Relaxed point defects in AgCuHgSnS4 (I-4)

Each is one defect in a periodic cell, named by the atoms that it adds and removes. Nearby atoms may have rearranged, and its site needn't be the most stable one. Unless it was free, the lattice is the bulk crystal's, which may come from another functional.

One interstitial H atom (Ag6Cu6HHg6S24Sn6, charge +1), loosely relaxed in r2SCAN:
49
Lattice="2.8688 -8.6065 -5.5721 2.8688 8.6065 -5.5721 8.6065 -2.8688 5.5721" pbc="T T T"
Ag 5.773 -0.013 -11.118
Hg 5.695 -2.867 -8.315
Sn 8.588 -0.006 -8.349
Hg 5.723 2.853 -8.349
S 7.127 -1.272 -6.87
S 4.316 1.285 -6.862
S 4.334 -4.475 -6.844
Cu 5.709 -0.015 -5.621
Cu 5.724 -5.727 -5.534
Ag 8.59 -2.873 -5.548
Cu 11.507 -0.023 -5.53
Ag 2.856 2.886 -5.528
Cu 5.732 5.725 -5.523
H 7.671 2.153 -4.693
S 12.744 -4.351 -4.258
S 4.458 -1.371 -4.259
S 10.241 -1.44 -4.263
S 4.47 -7.125 -4.236
S 6.991 -4.346 -4.239
S 4.461 4.348 -4.236
S 6.88 1.214 -4.068
Hg 8.639 -5.721 -2.785
Sn 11.496 -2.905 -2.761
Sn 5.73 -2.837 -2.801
Hg 2.82 -0.007 -2.77
Sn 11.495 2.858 -2.763
Sn 5.654 2.943 -2.674
Hg 8.574 5.793 -2.725
Hg 8.86 -0.205 -2.549
S 10.019 -9.879 -1.267
S 7.255 -7.407 -1.305
S 4.248 -4.105 -1.307
S 9.98 -4.108 -1.281
S 1.49 -1.63 -1.276
S 7.176 -1.6 -1.258
S 4.225 1.601 -1.269
S 9.993 1.643 -1.265
S 7.221 4.13 -1.265
Ag 6.161 -5.404 -0.45
Ag 11.462 -5.725 0.008
Cu 8.58 -2.861 0.043
Ag 5.709 0.015 0.054
Cu 8.586 2.865 0.054
S 9.868 -7.212 1.321
S 4.116 -1.481 1.329
S 9.856 -1.467 1.327
S 7.338 1.458 1.337
S 7.342 -4.234 1.397
Sn 8.605 -0.004 2.821

One interstitial H atom (Ag6Cu6HHg6S24Sn6, charge -1), loosely relaxed in r2SCAN:
49
Lattice="2.8688 -8.6065 -5.5721 2.8688 8.6065 -5.5721 8.6065 -2.8688 5.5721" pbc="T T T"
Hg 5.753 2.827 -8.366
Hg 5.652 -3.015 -8.258
Sn 8.631 -0.041 -8.344
S 7.114 -1.286 -6.914
S 4.326 1.256 -6.888
S 4.414 -4.583 -6.772
Ag 2.91 -2.988 -5.567
Ag 8.596 -2.904 -5.625
Cu 5.725 -0.021 -5.611
Cu 5.87 -5.758 -5.5
Cu 11.517 -0.116 -5.542
Ag 8.601 2.868 -5.531
Ag 2.966 8.56 -5.519
H 8.765 -5.784 -5.356
S 12.765 -4.391 -4.253
S 4.471 -1.405 -4.268
S 6.992 1.347 -4.281
S 4.461 4.355 -4.3
S 4.552 -7.135 -4.236
S 7.032 -4.303 -4.166
S 10.194 -1.458 -4.23
Hg 2.783 -0.017 -2.877
Sn 5.735 2.88 -2.857
Sn 11.491 -2.927 -2.788
Sn 5.719 -2.841 -2.775
Hg 8.612 -0.022 -2.77
Sn 11.47 2.849 -2.768
Hg 8.553 -5.716 -2.507
S 7.237 4.278 -1.532
S 4.22 1.613 -1.428
S 4.279 -4.155 -1.313
S 1.504 -1.657 -1.308
S 7.221 -1.623 -1.277
S 9.961 1.617 -1.288
S 10.131 -9.906 -1.21
S 7.211 -7.435 -1.213
S 10.065 -4.135 -1.22
Ag 5.7 -0.038 -0.074
Cu 8.606 3.031 -0.139
Cu 2.906 -2.894 -0.001
Cu 8.631 -2.849 0.038
Ag 11.434 -0.02 0.045
S 6.785 2.038 0.893
S 9.841 -7.26 1.335
S 7.372 -4.289 1.297
S 4.144 -1.48 1.288
S 9.866 -1.483 1.341
Sn 8.491 0.216 2.671
Hg 5.928 -2.672 2.779

One interstitial H atom (Ag6Cu6HHg6S24Sn6, atomic moments summing to 0.8 μB), relaxed in r2SCAN:
49
Lattice="2.8688 -8.6065 -5.5721 2.8688 8.6065 -5.5721 8.6065 -2.8688 5.5721" pbc="T T T"
Hg 5.753 -2.852 -8.356
Sn 8.471 0.209 -8.172
H 7.78 1.604 -6.984
S 4.3 -4.465 -6.907
S 4.37 1.255 -6.862
S 7.107 -1.332 -6.807
Cu 5.703 -5.718 -5.606
Ag 8.618 -2.919 -5.506
Cu 5.733 -0.041 -5.541
Cu 5.669 5.78 -5.511
S 4.414 -7.115 -4.358
S 4.44 4.304 -4.252
S 6.949 -4.365 -4.229
S 12.688 -4.382 -4.248
S 4.435 -1.409 -4.232
S 10.232 -1.412 -4.234
S 6.975 1.363 -4.216
Hg 2.909 -5.739 -2.798
Hg 8.677 -5.683 -2.827
Sn 5.704 -2.866 -2.753
Hg 2.837 -0.007 -2.766
Sn 5.712 2.852 -2.766
Sn 11.41 2.86 -2.81
Sn 11.493 -2.878 -2.745
Hg 8.595 -0.034 -2.749
S 9.989 -9.969 -1.377
S 7.511 -7.408 -1.295
S 9.978 -4.095 -1.276
S 1.418 -1.632 -1.332
S 7.169 -1.603 -1.272
S 4.228 1.603 -1.296
S 9.995 1.581 -1.296
S 7.195 4.128 -1.319
S 4.211 -4.074 -1.25
Ag 5.749 -5.91 -0.208
Cu 8.754 -8.712 0.041
Ag 11.458 -5.737 -0.01
Cu 8.513 -2.913 0.047
Ag 11.453 -0.061 0.018
Cu 8.583 2.849 -0.036
Ag 11.437 5.675 0.022
Ag 5.649 -0.044 0.072
S 9.875 -7.206 1.337
S 7.196 -4.352 1.251
S 9.812 -1.516 1.319
S 7.329 1.447 1.27
S 3.935 -1.354 1.389
Hg 5.561 -2.818 2.665
Sn 8.575 -0.011 2.776
